Relaxed structures from a DFT study of an O dangling bond (backed by one Si) near the interface of SiO2 on Si0.75Ge0.25(001) strained to Si

They can include metastable forms and reference structures, such as a clean host or a free molecule. Learned potentials proposed many of the starting structures, and made any amorphous part.

A reaction's end (Ge20H8O69Si113), relaxed in r2SCAN:
210
Lattice="10.8886 0 0 0 10.8886 0 0.5327 0.1803 30.2467" pbc="T T T"
O 2.82 8.21 0.154
O 8.322 2.722 0.265
Si 4.406 4.116 0.621
Si 1.662 7.113 0.594
Si 3.945 9.329 0.625
Si 1.288 1.298 0.705
Si 9.151 9.116 0.745
Si 7.249 1.575 0.779
Si 7.457 7.39 0.762
Si 9.423 3.798 0.865
Si 2.816 5.419 1.836
Si 5.584 8.212 1.943
Si 2.832 0.054 1.964
Si 8.308 5.539 1.989
Si 0.1 8.211 1.967
Si 5.678 2.781 2.057
Si 8.296 10.856 2.1
Si 0.045 2.615 2.178
Si 4.216 1.412 3.327
Si 1.504 4.078 3.313
Si 4.205 6.78 3.254
Si 1.475 9.566 3.338
Si 6.99 4.16 3.408
Si 9.703 6.817 3.381
Si 6.856 9.557 3.41
Si 9.616 1.285 3.523
Si 2.873 8.179 4.647
Si 2.876 2.768 4.709
Ge 5.527 5.457 4.75
Si 8.299 8.196 4.714
Ge 5.511 0.03 4.788
Si 8.311 2.763 4.78
Ge 0.144 5.417 4.758
Ge 0.129 10.827 4.841
Ge 1.539 6.841 6.126
Ge 6.946 6.846 6.146
Si 4.156 9.505 6.137
Ge 1.522 1.402 6.15
Ge 6.932 1.416 6.176
Si 4.188 4.085 6.159
Si 9.665 4.066 6.177
Si 9.613 9.485 6.192
Si 5.548 2.763 7.549
Si 8.305 5.435 7.52
Si 2.868 5.453 7.541
Si 5.545 8.2 7.527
Si 11.006 8.158 7.529
Si 2.847 10.878 7.529
Si 8.294 10.892 7.546
Si 11.016 2.731 7.556
Si 4.187 1.385 8.87
Si 9.64 1.375 8.916
Si 1.514 4.075 8.893
Si 6.95 4.088 8.898
Si 4.206 6.835 8.908
Si 9.653 6.795 8.88
Si 1.479 9.518 8.885
Si 6.918 9.54 8.893
Si 8.297 8.166 10.218
Si 2.883 2.743 10.268
Si 8.3 2.75 10.291
Ge 5.574 5.442 10.289
Ge 11.003 5.407 10.271
Si 2.85 8.204 10.273
Ge 5.526 10.914 10.269
Ge 10.996 10.862 10.294
Si 9.597 9.475 11.646
Ge 1.535 1.373 11.677
Ge 6.893 1.418 11.703
Si 4.22 4.071 11.693
Si 9.656 4.066 11.703
Ge 1.514 6.795 11.672
Ge 6.978 6.834 11.695
Si 4.166 9.57 11.68
Si 11.039 2.719 13.045
Si 10.937 8.105 13.009
Si 5.557 8.238 12.994
Si 8.226 10.825 12.988
Si 2.911 5.435 13.067
Si 8.335 5.433 13.095
Si 2.859 10.906 13.132
Si 5.537 2.784 13.161
Si 9.61 1.29 14.252
Si 1.421 9.433 14.315
Si 1.554 4.057 14.404
Si 4.269 6.889 14.369
Si 6.879 9.528 14.427
Si 6.978 4.136 14.503
Si 9.646 6.799 14.499
Si 4.185 1.419 14.558
Si 10.897 10.75 15.588
Si 8.375 2.651 15.702
Si 2.809 8.163 15.699
Ge 11.09 5.407 15.816
Ge 5.77 5.741 15.838
Si 8.266 8.215 15.803
Si 3.025 2.974 15.938
Ge 5.579 10.918 15.905
O 1.072 0.877 16.316
Si 10.079 3.613 16.985
Si 4.208 4.602 17.074
Si 1.818 6.574 17.112
Si 3.958 9.616 17.099
Si 9.414 9.752 17.09
Si 7.299 1.161 17.151
O 2.321 2.626 17.441
Si 0.816 2.005 17.45
Ge 6.932 7.18 17.499
O 3.029 5.605 17.645
O 8.371 10.906 17.65
H 3.027 10.542 17.801
O 5.016 3.974 18.341
H 9.65 3.978 18.347
O 1.106 7.217 18.427
O 9.992 8.967 18.413
O 6.803 2.007 18.456
Si 5.339 8.565 18.616
O 0.34 1.224 18.788
Si 6.317 3.409 19.104
O 7.546 4.476 19.142
O 9.59 6.409 19.165
Si 10.629 7.665 19.152
Si 8.009 6.028 19.372
O 5.954 9.846 19.467
O 4.743 7.537 19.757
Si 10.92 1.221 20.367
O 5.842 3.126 20.606
O 9.327 1.148 20.711
O 11.031 8.118 20.65
O 4.664 0.793 21.01
O 0.652 2.574 20.97
O 7.762 6.334 20.962
Si 5.644 10.404 20.963
O 0.7 10.761 20.989
O 3.252 2.946 21.227
Si 4.554 7.67 21.368
Si 4.723 2.348 21.465
O 1.603 4.957 21.636
Si 10.932 9.41 21.612
O 7.039 10.877 21.605
O 3.033 7.261 21.727
Si 1.796 3.346 21.808
O 4.915 9.202 21.779
Si 8.598 0.236 21.851
O 9.357 9.694 21.884
O 5.532 6.683 22.18
Si 7.025 6.12 22.399
Si 2.347 6.056 22.566
O 6.998 4.56 22.854
O 5.226 2.529 22.993
O 0.805 9.117 22.995
O 8.774 0.97 23.275
O 3.512 5.248 23.335
O 1.659 2.986 23.376
O 7.713 6.975 23.593
H 1.26 2.16 23.656
O 1.354 6.662 23.681
Si 6.215 3.512 23.825
H 1.018 0.343 24.159
Si 0.677 8.033 24.188
H 0.504 0.722 24.541
O 10.028 7.736 24.49
Si 8.119 1.228 24.726
O 7.233 2.576 24.663
O 5.36 4.365 24.896
Si 3.951 5.153 24.878
Si 8.584 7.221 24.935
O 7.229 10.821 25.158
O 4.143 6.645 25.472
O 1.37 8.621 25.505
O 9.363 1.475 25.733
O 2.793 4.362 25.652
O 8.716 5.816 25.747
O 7.966 8.374 25.902
O 5.455 8.891 25.982
H 2.851 10.586 26.099
Si 6.915 9.582 26.166
O 0.779 2.728 26.369
Si 4.574 7.683 26.632
Si 2.157 9.425 26.667
Si 2.059 3.605 26.848
Si 10.186 2.268 26.874
O 9.37 3.627 27.23
Si 8.981 5.206 27.225
O 3.256 8.379 27.277
O 3.137 2.62 27.547
O 5.322 4.154 27.648
O 5.418 6.839 27.741
O 6.979 10.208 27.666
O 1.098 9.953 27.776
O 1.624 4.744 27.901
O 10.203 6.053 27.902
O 5.389 1.451 27.962
O 10.38 1.207 28.09
O 7.623 5.381 28.076
Si 4.583 2.826 28.233
Si 6.035 5.456 28.324
Si 6.173 0.247 28.722
Si 0.574 5.557 28.804
Si 11.04 10.781 28.794
O 9.923 9.774 29.414
O 1.377 6.773 29.506
O 5.119 10.2 29.526
H 7.71 7.33 29.574
O 7.222 0.956 29.717
O 4.428 3.124 29.824
O 10.872 4.527 29.888
O 5.761 5.382 29.929
H 2.34 2.44 29.975
O 0.988 0.356 30.092

A reaction's end (Ge20H8O69Si113), relaxed in r2SCAN:
210
Lattice="10.8886 0 0 0 10.8886 0 0.5327 0.1803 30.2467" pbc="T T T"
O 2.817 8.209 0.151
O 8.321 2.719 0.265
Si 4.4 4.113 0.623
Si 1.66 7.112 0.59
Si 3.942 9.329 0.623
Si 1.282 1.3 0.71
Si 9.141 9.119 0.743
Si 7.246 1.574 0.778
Si 7.453 7.389 0.759
Si 9.421 3.796 0.866
Si 2.814 5.42 1.836
Si 5.581 8.213 1.941
Si 2.83 0.054 1.962
Si 8.304 5.54 1.987
Si 0.095 8.212 1.96
Si 5.674 2.779 2.056
Si 8.291 10.857 2.102
Si 0.043 2.619 2.182
Si 4.213 1.411 3.327
Si 1.502 4.081 3.316
Si 4.203 6.781 3.254
Si 1.471 9.564 3.335
Si 6.986 4.16 3.406
Si 9.7 6.819 3.377
Si 6.851 9.557 3.41
Si 9.614 1.285 3.523
Si 2.87 8.181 4.646
Si 2.874 2.769 4.709
Ge 5.525 5.457 4.749
Si 8.297 8.196 4.713
Ge 5.508 0.03 4.789
Si 8.308 2.765 4.78
Ge 0.141 5.421 4.757
Ge 0.127 10.827 4.84
Ge 1.52 1.403 6.149
Ge 1.537 6.843 6.126
Ge 6.945 6.847 6.145
Si 4.153 9.506 6.137
Ge 6.93 1.417 6.176
Si 4.187 4.086 6.158
Si 9.663 4.068 6.176
Si 9.611 9.485 6.191
Si 5.547 2.764 7.549
Si 8.304 5.437 7.52
Si 2.867 5.455 7.54
Si 5.544 8.201 7.526
Si 11.005 8.16 7.53
Si 2.845 10.88 7.529
Si 8.293 10.894 7.545
Si 11.015 2.733 7.555
Si 4.186 1.386 8.87
Si 9.639 1.376 8.915
Si 1.513 4.076 8.892
Si 6.95 4.09 8.898
Si 4.205 6.837 8.908
Si 9.653 6.797 8.88
Si 1.478 9.521 8.885
Si 6.917 9.541 8.893
Si 8.297 8.168 10.218
Si 2.882 2.745 10.268
Si 8.3 2.751 10.29
Ge 5.574 5.445 10.289
Ge 11.004 5.409 10.271
Si 2.851 8.206 10.273
Ge 5.527 10.916 10.269
Ge 10.996 10.865 10.294
Si 9.597 9.478 11.645
Ge 1.535 1.376 11.678
Ge 6.895 1.419 11.703
Si 4.22 4.072 11.692
Si 9.657 4.068 11.703
Ge 1.515 6.798 11.672
Ge 6.979 6.836 11.695
Si 4.166 9.572 11.68
Si 11.039 2.722 13.046
Si 10.939 8.109 13.008
Si 5.558 8.242 12.994
Si 8.228 10.828 12.989
Si 2.913 5.438 13.065
Si 8.336 5.435 13.094
Si 2.86 10.909 13.132
Si 5.538 2.785 13.159
Si 9.612 1.292 14.256
Si 1.421 9.438 14.316
Si 1.555 4.061 14.402
Si 4.27 6.892 14.368
Si 6.881 9.531 14.429
Si 6.979 4.136 14.5
Si 9.649 6.803 14.497
Si 4.186 1.421 14.559
Si 10.9 10.753 15.595
Si 8.375 2.654 15.704
Si 2.81 8.165 15.698
Ge 11.092 5.412 15.815
Ge 5.773 5.743 15.833
Si 8.271 8.219 15.802
Si 3.026 2.978 15.935
Ge 5.581 10.921 15.907
O 1.073 0.878 16.328
Si 10.08 3.619 16.983
Si 4.21 4.606 17.07
Si 1.819 6.577 17.113
Si 3.962 9.614 17.098
Si 9.417 9.753 17.095
Si 7.301 1.163 17.155
O 2.324 2.635 17.439
Si 0.818 2.014 17.455
Ge 6.941 7.174 17.493
O 3.031 5.608 17.642
O 8.374 10.908 17.652
H 3.034 10.536 17.81
O 5.021 3.977 18.333
H 9.652 3.988 18.344
O 1.109 7.219 18.43
O 9.996 8.969 18.419
O 6.805 2.009 18.461
Si 5.346 8.554 18.605
O 0.344 1.25 18.8
Si 6.319 3.413 19.104
O 7.55 4.477 19.142
O 9.596 6.414 19.174
Si 10.635 7.67 19.161
Si 8.014 6.029 19.375
O 5.964 9.831 19.458
O 4.751 7.52 19.744
Si 10.914 1.231 20.378
O 5.835 3.142 20.604
O 9.316 1.147 20.705
O 11.043 8.122 20.659
Si 5.639 10.397 20.947
O 4.677 0.799 20.972
O 0.629 2.587 20.995
O 7.761 6.332 20.964
O 0.694 10.764 20.979
O 3.253 2.942 21.243
Si 4.548 7.659 21.352
Si 4.728 2.343 21.461
Si 10.933 9.419 21.616
O 7.031 10.858 21.606
O 1.561 4.916 21.728
O 3.029 7.223 21.696
Si 8.591 0.228 21.841
Si 1.8 3.302 21.847
O 4.885 9.201 21.752
O 9.351 9.689 21.872
O 5.537 6.699 22.184
Si 7.027 6.126 22.402
Si 2.349 6.048 22.582
O 6.994 4.568 22.864
O 5.246 2.515 22.985
O 0.788 9.143 23.011
O 8.769 0.965 23.263
O 3.532 5.255 23.34
O 1.798 2.745 23.365
H 3.379 10.685 23.394
O 7.724 6.979 23.593
H 3.103 0.428 23.669
O 1.385 6.693 23.701
Si 6.221 3.503 23.825
H 1.044 2.827 23.951
Si 0.686 8.059 24.201
O 10.043 7.724 24.507
Si 8.123 1.219 24.717
O 7.247 2.575 24.662
O 5.357 4.339 24.905
Si 3.961 5.145 24.883
Si 8.592 7.221 24.939
O 7.231 10.816 25.154
O 4.155 6.628 25.492
O 1.374 8.651 25.517
O 2.776 4.359 25.63
O 9.373 1.461 25.718
O 8.713 5.811 25.746
O 7.972 8.373 25.905
O 5.459 8.884 25.981
Si 6.917 9.579 26.164
H 2.853 10.61 26.159
O 0.778 2.739 26.311
Si 4.582 7.68 26.641
Si 2.165 9.433 26.69
Si 2.057 3.601 26.837
Si 10.195 2.258 26.852
O 9.383 3.618 27.215
Si 8.98 5.195 27.222
O 3.263 8.373 27.282
O 3.13 2.617 27.539
O 5.304 4.16 27.649
O 6.975 10.212 27.662
O 5.432 6.843 27.752
O 1.105 9.928 27.814
O 1.61 4.732 27.891
O 10.197 6.046 27.904
O 5.383 1.455 27.964
O 10.416 1.212 28.073
O 7.621 5.356 28.075
Si 4.573 2.827 28.233
Si 6.035 5.452 28.328
Si 6.17 0.249 28.721
Si 0.57 5.55 28.803
Si 11.04 10.78 28.803
O 9.903 9.79 29.413
O 1.381 6.763 29.499
O 5.116 10.201 29.524
H 7.705 7.328 29.571
O 7.22 0.958 29.715
O 4.414 3.126 29.823
O 10.872 4.522 29.889
O 5.764 5.374 29.933
H 2.328 2.432 29.967
O 0.967 0.357 30.113

A reaction's end (Ge20H8O69Si113), relaxed in r2SCAN:
210
Lattice="10.8886 0 0 0 10.8886 0 0.5327 0.1803 30.2467" pbc="T T T"
O 2.816 8.208 0.149
O 8.323 2.72 0.262
Si 4.402 4.122 0.631
Si 1.656 7.113 0.588
Si 3.94 9.327 0.624
Si 1.282 1.301 0.711
Si 9.14 9.123 0.743
Si 7.246 1.578 0.777
Si 7.453 7.391 0.758
Si 9.424 3.797 0.861
Si 2.811 5.425 1.839
Si 5.58 8.213 1.942
Si 2.83 0.055 1.962
Si 8.308 5.541 1.984
Si 0.094 8.216 1.959
Si 5.677 2.784 2.059
Si 8.29 10.86 2.102
Si 0.043 2.62 2.183
Si 4.214 1.413 3.326
Si 1.502 4.082 3.316
Si 4.203 6.783 3.255
Si 1.472 9.566 3.335
Si 6.991 4.163 3.407
Si 9.701 6.821 3.376
Si 6.851 9.558 3.41
Si 9.613 1.287 3.524
Si 2.87 8.183 4.647
Si 2.875 2.77 4.709
Ge 5.527 5.458 4.749
Si 8.298 8.198 4.712
Ge 5.508 0.032 4.789
Si 8.31 2.766 4.781
Ge 0.141 5.422 4.757
Ge 0.128 10.828 4.839
Ge 1.521 1.404 6.149
Ge 1.538 6.844 6.126
Ge 6.946 6.849 6.145
Si 4.154 9.508 6.137
Ge 6.931 1.418 6.176
Si 4.189 4.086 6.158
Si 9.664 4.069 6.177
Si 9.613 9.486 6.19
Si 5.549 2.765 7.548
Si 8.305 5.438 7.52
Si 2.869 5.456 7.54
Si 5.545 8.203 7.526
Si 11.006 8.161 7.529
Si 2.846 10.881 7.529
Si 8.295 10.895 7.545
Si 11.017 2.734 7.555
Si 4.188 1.387 8.87
Si 9.641 1.377 8.915
Si 1.515 4.077 8.892
Si 6.951 4.09 8.898
Si 4.207 6.838 8.908
Si 9.654 6.798 8.879
Si 1.48 9.521 8.885
Si 6.918 9.542 8.892
Si 8.298 8.169 10.217
Si 2.885 2.746 10.267
Si 8.302 2.752 10.29
Ge 5.575 5.445 10.288
Ge 11.005 5.41 10.271
Si 2.852 8.207 10.273
Ge 5.528 10.917 10.268
Ge 10.997 10.866 10.294
Si 9.599 9.477 11.644
Ge 1.538 1.376 11.676
Ge 6.896 1.42 11.703
Si 4.222 4.073 11.691
Si 9.659 4.068 11.702
Ge 1.516 6.798 11.672
Ge 6.981 6.836 11.694
Si 4.169 9.572 11.68
Si 11.043 2.722 13.045
Si 10.939 8.108 13.009
Si 5.561 8.242 12.993
Si 8.231 10.828 12.987
Si 2.914 5.437 13.066
Si 8.338 5.435 13.094
Si 2.862 10.909 13.132
Si 5.54 2.787 13.159
Si 9.617 1.29 14.252
Si 1.423 9.437 14.315
Si 1.557 4.061 14.404
Si 4.273 6.892 14.367
Si 6.885 9.53 14.427
Si 6.982 4.137 14.5
Si 9.65 6.801 14.499
Si 4.189 1.422 14.557
Si 10.902 10.752 15.594
Si 8.382 2.654 15.697
Si 2.812 8.165 15.697
Ge 11.094 5.411 15.817
Ge 5.775 5.744 15.834
Si 8.272 8.218 15.805
Si 3.028 2.977 15.937
Ge 5.585 10.921 15.901
O 1.075 0.878 16.326
Si 10.082 3.615 16.985
Si 7.308 1.162 17.144
Si 4.212 4.606 17.07
Si 1.82 6.578 17.115
Si 3.963 9.619 17.092
Si 9.421 9.752 17.097
O 2.326 2.632 17.441
Si 0.821 2.01 17.458
Ge 6.938 7.179 17.497
O 3.033 5.608 17.642
O 8.376 10.906 17.649
H 3.034 10.543 17.8
O 5.025 3.981 18.334
H 9.648 3.984 18.344
O 6.813 2.015 18.445
O 1.112 7.22 18.432
O 10 8.971 18.423
Si 5.336 8.558 18.606
O 0.35 1.239 18.801
Si 6.326 3.413 19.095
O 7.552 4.482 19.146
O 9.597 6.416 19.172
Si 10.638 7.671 19.165
Si 8.015 6.035 19.375
O 5.951 9.831 19.467
O 4.725 7.524 19.735
Si 10.915 1.214 20.378
O 5.848 3.119 20.592
O 9.317 1.126 20.7
O 11.046 8.115 20.665
O 4.671 0.785 21.008
O 0.628 2.57 20.999
O 7.765 6.346 20.965
Si 5.634 10.382 20.964
O 0.7 10.752 20.984
O 3.259 2.943 21.205
Si 4.53 7.646 21.345
Si 4.729 2.342 21.45
Si 10.941 9.409 21.628
O 7.033 10.836 21.614
O 1.557 4.893 21.731
O 3.012 7.209 21.694
Si 8.593 0.214 21.843
Si 1.812 3.281 21.837
O 4.881 9.181 21.762
O 9.36 9.679 21.887
O 5.517 6.666 22.154
Si 7.014 6.122 22.392
Si 2.339 6.031 22.581
O 7.008 4.562 22.847
O 5.237 2.541 22.972
O 0.802 9.133 23.023
O 8.771 0.964 23.259
O 1.848 2.702 23.347
O 3.525 5.248 23.342
O 7.669 6.981 23.603
O 1.364 6.668 23.694
Si 6.226 3.51 23.815
H 1.106 2.765 23.95
Si 0.66 8.03 24.195
O 10.005 7.709 24.448
Si 8.123 1.219 24.711
O 7.244 2.573 24.65
H 4.234 1.366 24.865
O 5.377 4.362 24.895
Si 3.966 5.143 24.882
Si 8.566 7.218 24.929
O 7.234 10.814 25.149
H 4.478 1.162 25.535
O 4.143 6.629 25.491
O 2.798 4.334 25.632
O 1.308 8.577 25.551
O 9.37 1.465 25.714
O 8.706 5.813 25.743
O 7.97 8.374 25.907
O 5.456 8.885 25.979
H 2.777 10.566 26.067
Si 6.914 9.581 26.162
O 0.777 2.739 26.305
Si 4.572 7.683 26.636
Si 2.126 9.406 26.672
Si 10.193 2.263 26.847
Si 2.053 3.602 26.838
O 9.382 3.623 27.211
Si 8.969 5.199 27.22
O 3.253 8.381 27.271
O 3.106 2.622 27.576
O 5.283 4.163 27.653
O 6.968 10.221 27.657
O 5.419 6.846 27.75
O 1.099 9.932 27.812
O 1.594 4.753 27.865
O 10.177 6.053 27.913
O 5.369 1.458 27.977
O 10.413 1.217 28.07
O 7.606 5.352 28.066
Si 4.559 2.831 28.249
Si 6.021 5.454 28.327
Si 6.165 0.251 28.724
Si 0.561 5.556 28.797
Si 11.037 10.785 28.8
O 9.899 9.797 29.414
O 1.375 6.765 29.498
O 5.118 10.197 29.527
H 7.704 7.328 29.57
O 7.218 0.961 29.714
O 4.416 3.128 29.839
O 10.879 4.517 29.882
O 5.758 5.381 29.933
H 2.329 2.438 29.976
O 0.967 0.363 30.108

A reaction's end (Ge20H8O69Si113), relaxed in r2SCAN:
210
Lattice="10.8886 0 0 0 10.8886 0 0.5327 0.1803 30.2467" pbc="T T T"
O 8.333 2.709 0.247
O 2.82 8.198 0.154
Si 4.408 4.117 0.637
Si 1.663 7.102 0.595
Si 3.942 9.32 0.629
Si 1.286 1.278 0.707
Si 7.255 1.566 0.762
Si 9.448 3.78 0.834
Si 7.457 7.379 0.76
Si 9.144 9.105 0.75
Si 2.818 5.417 1.846
Si 5.586 8.205 1.941
Si 2.832 0.042 1.968
Si 8.327 5.525 1.965
Si 0.101 8.204 1.964
Si 5.688 2.771 2.052
Si 8.295 10.852 2.097
Si 0.053 2.609 2.175
Si 4.22 1.405 3.323
Si 1.506 4.073 3.316
Si 4.209 6.778 3.258
Si 1.475 9.556 3.341
Si 7.005 4.152 3.395
Si 9.705 6.807 3.373
Si 6.855 9.553 3.408
Si 9.619 1.28 3.518
Si 2.881 2.763 4.708
Ge 5.539 5.449 4.741
Si 2.875 8.175 4.651
Si 8.302 8.189 4.708
Si 8.317 2.759 4.778
Ge 0.145 5.413 4.758
Ge 0.13 10.823 4.839
Ge 5.512 10.913 4.788
Ge 1.525 1.398 6.148
Ge 1.541 6.837 6.127
Ge 6.949 6.842 6.143
Si 4.158 9.503 6.138
Ge 6.935 1.413 6.174
Si 4.196 4.081 6.153
Si 9.667 4.062 6.177
Si 9.615 9.48 6.188
Si 5.553 2.76 7.547
Si 2.874 5.449 7.538
Si 8.308 5.433 7.519
Si 5.548 8.197 7.525
Si 11.009 8.156 7.529
Si 2.849 10.876 7.53
Si 8.297 10.889 7.543
Si 11.02 2.728 7.555
Si 4.189 1.384 8.869
Si 9.642 1.373 8.915
Si 1.518 4.072 8.892
Si 6.953 4.087 8.898
Si 4.209 6.833 8.908
Si 9.656 6.794 8.88
Si 1.481 9.517 8.886
Si 6.92 9.538 8.892
Si 8.299 8.166 10.218
Si 2.886 2.742 10.269
Si 8.303 2.749 10.29
Ge 5.577 5.442 10.29
Ge 11.008 5.406 10.269
Si 2.854 8.203 10.273
Ge 5.529 10.914 10.268
Ge 10.999 10.863 10.295
Si 9.598 9.476 11.645
Ge 1.536 1.375 11.679
Ge 6.895 1.419 11.702
Si 4.222 4.071 11.693
Si 9.659 4.067 11.703
Ge 1.517 6.796 11.672
Ge 6.98 6.836 11.696
Si 4.168 9.571 11.681
Si 11.041 2.722 13.048
Si 10.94 8.107 13.007
Si 5.559 8.241 12.996
Si 8.227 10.828 12.987
Si 2.914 5.436 13.067
Si 8.338 5.435 13.095
Si 2.862 10.908 13.134
Si 5.54 2.785 13.161
Si 9.608 1.293 14.252
Si 1.422 9.435 14.315
Si 1.557 4.061 14.406
Si 4.271 6.892 14.37
Si 6.88 9.533 14.429
Si 6.98 4.139 14.503
Si 9.65 6.804 14.498
Si 4.187 1.422 14.561
Si 10.9 10.756 15.586
Si 8.375 2.656 15.705
Si 2.809 8.164 15.7
Ge 11.093 5.415 15.816
Ge 5.773 5.746 15.839
Si 8.274 8.224 15.802
Si 3.027 2.978 15.942
Ge 5.581 10.921 15.91
O 1.076 0.891 16.301
Si 10.08 3.622 16.982
Si 4.211 4.607 17.077
Si 1.819 6.579 17.119
Si 3.958 9.614 17.1
Si 9.42 9.762 17.094
Si 7.3 1.167 17.157
Si 0.814 2.011 17.444
O 2.321 2.63 17.444
Ge 6.942 7.185 17.497
O 3.032 5.611 17.648
O 8.373 10.911 17.653
H 3.027 10.539 17.805
O 5.023 3.982 18.342
H 9.655 3.99 18.344
O 1.111 7.223 18.436
O 9.998 8.975 18.415
O 6.807 2.015 18.463
Si 5.349 8.571 18.613
O 11.207 1.219 18.766
Si 6.325 3.42 19.108
O 7.555 4.485 19.138
O 9.597 6.427 19.188
Si 10.638 7.682 19.166
Si 8.015 6.038 19.376
O 5.952 9.868 19.448
O 4.778 7.545 19.772
Si 10.926 1.26 20.354
O 5.848 3.153 20.612
O 9.337 1.21 20.722
O 11.049 8.152 20.658
O 0.679 2.633 20.884
Si 5.647 10.442 20.938
O 4.659 0.827 20.977
O 7.748 6.339 20.963
O 0.701 10.799 20.977
O 3.261 2.999 21.25
Si 4.58 7.7 21.378
Si 4.721 2.372 21.462
O 1.598 5.003 21.624
Si 10.928 9.456 21.607
O 7.039 10.933 21.568
O 3.055 7.299 21.732
Si 8.597 0.277 21.836
Si 1.781 3.383 21.787
O 4.936 9.238 21.771
O 9.344 9.729 21.841
O 5.542 6.718 22.22
Si 7.034 6.135 22.411
Si 2.341 6.102 22.553
O 6.996 4.577 22.874
O 5.225 2.542 22.993
O 0.764 9.179 23.012
O 8.75 0.972 23.279
O 1.499 2.869 23.292
O 3.482 5.266 23.343
H 3.327 10.907 23.44
H 2.787 0.516 23.548
O 7.754 6.985 23.589
O 1.353 6.718 23.666
Si 6.215 3.517 23.831
H 1.951 3.278 24.038
Si 0.681 8.089 24.195
O 10.048 7.762 24.55
Si 8.095 1.216 24.728
O 7.219 2.577 24.677
O 5.345 4.373 24.897
Si 3.925 5.13 24.882
Si 8.597 7.231 24.948
O 7.184 10.812 25.142
O 2.749 4.215 25.536
O 1.414 8.667 25.495
O 4.046 6.582 25.567
O 9.322 1.438 25.757
O 8.717 5.82 25.752
O 7.947 8.374 25.904
O 5.43 8.844 25.951
Si 6.878 9.568 26.148
H 2.862 10.634 26.175
O 0.761 2.698 26.383
Si 4.545 7.671 26.659
Si 2.162 9.456 26.69
Si 2.036 3.579 26.84
Si 10.16 2.242 26.873
O 9.361 3.617 27.218
Si 8.971 5.196 27.226
O 3.251 8.4 27.309
O 3.118 2.632 27.572
O 6.926 10.198 27.647
O 5.288 4.168 27.654
O 1.629 4.798 27.81
O 5.415 6.848 27.762
O 1.077 9.945 27.791
O 10.184 6.042 27.923
O 5.372 1.462 27.972
O 10.36 1.201 28.107
O 7.608 5.364 28.07
Si 4.568 2.835 28.251
Si 6.025 5.458 28.334
Si 6.155 0.247 28.719
Si 0.582 5.545 28.783
Si 11.019 10.774 28.806
O 9.902 9.764 29.418
O 1.383 6.748 29.507
O 5.104 10.208 29.534
H 7.708 7.33 29.57
O 7.224 0.947 29.701
O 4.417 3.131 29.839
O 10.92 4.468 29.847
O 5.764 5.378 29.94
H 2.341 2.404 29.964
O 0.962 0.342 30.11
